Relaxed surfaces of SiSe2 (I-42d)

Miller indices refer to the conventional cell with roughly a = 5.8 Å, c = 9.2 Å. A slab's termination, or an adsorbate's site, needn't be the most stable one. Unless it was free, the lattice is the bulk crystal's, which may come from another functional.

A (112) slab (20 Se and 10 Si atoms), relaxed in r2SCAN+rVV10 with the first 12 atoms held:
30
Lattice="6.1441 0 0 0 8.1795 0 0 0 29.059" pbc="T T F"
Se 3.311 2.113 12.953
Se 0.239 8.112 12.953
Se 0.149 4.158 13.054
Se 3.221 6.067 13.054
Si 4.121 4.09 13.766
Si 1.049 6.135 13.766
Se 3.661 4.022 16.005
Se 0.589 6.203 16.005
Se 3.57 0.068 16.106
Se 0.498 1.977 16.106
Si 1.399 0 16.819
Si 4.471 2.045 16.819
Se 5.713 4.098 6.887
Se 2.686 6.098 7.173
Si 3.329 3.7 7.453
Si 0.723 5.578 8.002
Se 3.06 4.034 9.815
Se 5.832 6.335 9.822
Se 2.855 0.099 9.962
Se 5.915 1.975 9.991
Si 0.713 0.037 10.716
Si 3.735 2.083 10.717
Se 3.98 6.066 18.641
Se 4.068 2.197 19.072
Se 0.981 8.059 19.09
Se 0.899 4.107 19.326
Si 4.802 4.289 19.747
Si 1.984 6.098 19.732
Se 3.948 4.33 21.903
Se 2.624 6.294 21.924

A (110) slab (16 Se and 8 Si atoms), relaxed in r2SCAN+rVV10:
24
Lattice="6.1441 0 0 -0.6996 6.1042 0 0 0 28.3502" pbc="T T F"
Se 0.277 5.043 6.26
Se 3.668 2.417 7.085
Si 5.681 3.451 7.367
Se 0.549 2.222 8.961
Si 2.69 3.035 9.054
Se 3.121 5.28 9.102
Se 3.538 2.232 11.025
Si 2.38 6.099 11.104
Se 0.209 5.378 11.18
Se 3.276 5.38 13.08
Se 0.462 2.224 13.219
Si -0.697 6.09 13.154
Se 0.112 5.276 15.131
Si -0.347 3.038 15.196
Se 3.626 2.328 15.271
Se 0.559 2.326 17.17
Si 2.73 3.047 17.246
Se 3.188 5.284 17.325
Se 3.471 2.228 19.248
Si 2.34 6.088 19.296
Se 0.199 5.274 19.389
Si 6.031 0.399 20.983
Se 3.319 5.469 21.265
Se 0.627 1.99 22.09

A (112) slab (40 Se and 20 Si atoms), relaxed in r2SCAN+rVV10 with the first 24 atoms held:
60
Lattice="8.1795 0 0 0 12.2883 0 0 0 29.1605" pbc="T T F"
Se 2.113 2.833 13.054
Se 8.112 5.905 13.054
Se 2.113 8.977 13.054
Se 8.112 12.049 13.054
Se 6.067 2.923 13.156
Se 4.158 5.996 13.156
Se 6.067 9.068 13.156
Se 4.158 12.14 13.156
Si 4.09 2.023 13.868
Si 6.135 5.095 13.868
Si 4.09 8.167 13.868
Si 6.135 11.239 13.868
Se 4.022 2.483 16.106
Se 6.203 5.555 16.106
Se 4.022 8.627 16.106
Se 6.203 11.699 16.106
Se 0.068 2.574 16.208
Se 1.977 5.646 16.208
Se 0.068 8.718 16.208
Se 1.977 11.79 16.208
Si 2.045 1.673 16.92
Si 0 4.745 16.92
Si 2.045 7.817 16.92
Si 0 10.889 16.92
Se 7.723 6.397 6.506
Se 2.222 3.226 6.586
Se 3.919 0.108 7.138
Se 6.073 3.026 7.08
Si 6.118 5.263 7.318
Se 3.999 6.249 7.265
Se 6.319 9.398 7.3
Si 3.885 2.479 7.664
Si 5.22 7.758 8.424
Si 5.238 11.129 8.388
Se 6.074 5.959 9.811
Se 6.251 0.155 9.925
Se 4.117 9.239 9.89
Se 4.047 2.943 9.957
Se 1.963 6.349 10.047
Se 1.882 0.194 10.088
Se 0.083 3.323 10.058
Se 0.152 9.381 10.062
Si 2.049 2.374 10.807
Si 8.171 5.484 10.805
Si 2.075 8.483 10.839
Si 8.147 11.53 10.836
Se 4.177 11.35 18.924
Si 4.796 7.445 19.006
Se 6.152 2.123 19.107
Se 7.933 5.315 19.149
Se 2.431 8.084 19.132
Se 2.186 2.17 19.163
Se 8.065 11.209 19.186
Si 5.97 4.28 19.504
Si 4.132 1.155 19.778
Si 5.985 10.692 20.154
Se 4.299 5.336 20.356
Se 5.631 8.621 20.949
Se 4.146 0.931 22.04
Se 6.242 12.144 21.971

A (101) slab (24 Se and 12 Si atoms), relaxed in r2SCAN+rVV10:
36
Lattice="5.7838 0 0 0 10.842 0 0 0 28.5762" pbc="T T F"
Se 1.088 7.139 6.83
Se 4.351 9.438 8.18
Se 1.598 4.316 8.349
Si 0.087 7.717 8.619
Se 1.575 0.603 9.253
Si 2.56 2.571 9.435
Se 4.376 6.165 9.567
Si 2.951 9.649 9.942
Si 5.761 4.49 9.999
Se 4.592 2.488 10.316
Se 1.385 8.128 10.529
Se 1.351 4.49 11.843
Se 4.264 9.951 11.794
Se 1.476 0.944 13.127
Se 4.363 6.37 13.183
Si 2.924 10.082 13.631
Si 0.016 4.676 13.712
Se 4.444 2.93 14.288
Se 1.58 8.351 14.288
Si 0.016 1.184 14.864
Si 2.924 6.62 14.945
Se 1.476 4.917 15.449
Se 4.363 10.333 15.393
Se 1.351 1.371 16.733
Se 4.264 6.751 16.782
Se 1.385 8.574 18.047
Se 4.592 3.373 18.26
Si 5.761 1.371 18.578
Si 2.951 7.054 18.635
Se 4.376 10.538 19.009
Si 2.56 3.29 19.141
Se 1.575 5.257 19.323
Si 0.087 8.985 19.957
Se 1.598 1.544 20.227
Se 4.351 7.265 20.397
Se 1.088 9.564 21.746

A (100) slab (20 Se and 10 Si atoms), relaxed in r2SCAN+rVV10 with the first 12 atoms held:
30
Lattice="5.7838 0 0 0 9.1705 0 0 0 28.2633" pbc="T T F"
Si 2.892 4.585 11.288
Si 0 6.878 11.288
Se 4.338 5.732 12.638
Se 1.542 3.439 12.734
Se 1.35 8.024 12.734
Se 4.338 1.146 12.83
Si 0 0 14.18
Si 2.892 2.293 14.18
Se 1.446 1.146 15.53
Se 4.242 3.439 15.626
Se 4.434 8.024 15.626
Se 1.446 5.732 15.722
Se 1.517 2.341 6.575
Se 1.379 9.116 6.578
Se 4.34 1.148 7.306
Si 0.129 0.156 8.536
Si 2.764 2.135 8.536
Se 4.127 3.589 9.648
Se 4.548 7.875 9.649
Se 1.447 5.733 9.961
Se 1.447 1.145 10.091
Si 2.911 4.613 17.056
Si 0.035 6.913 17.084
Se 4.358 5.74 18.421
Se 1.322 8.06 18.53
Se 1.54 3.527 18.587
Se 4.613 1.367 18.678
Si 2.681 1.863 19.545
Si 5.577 8.862 20.208
Se 1.619 1 21.259
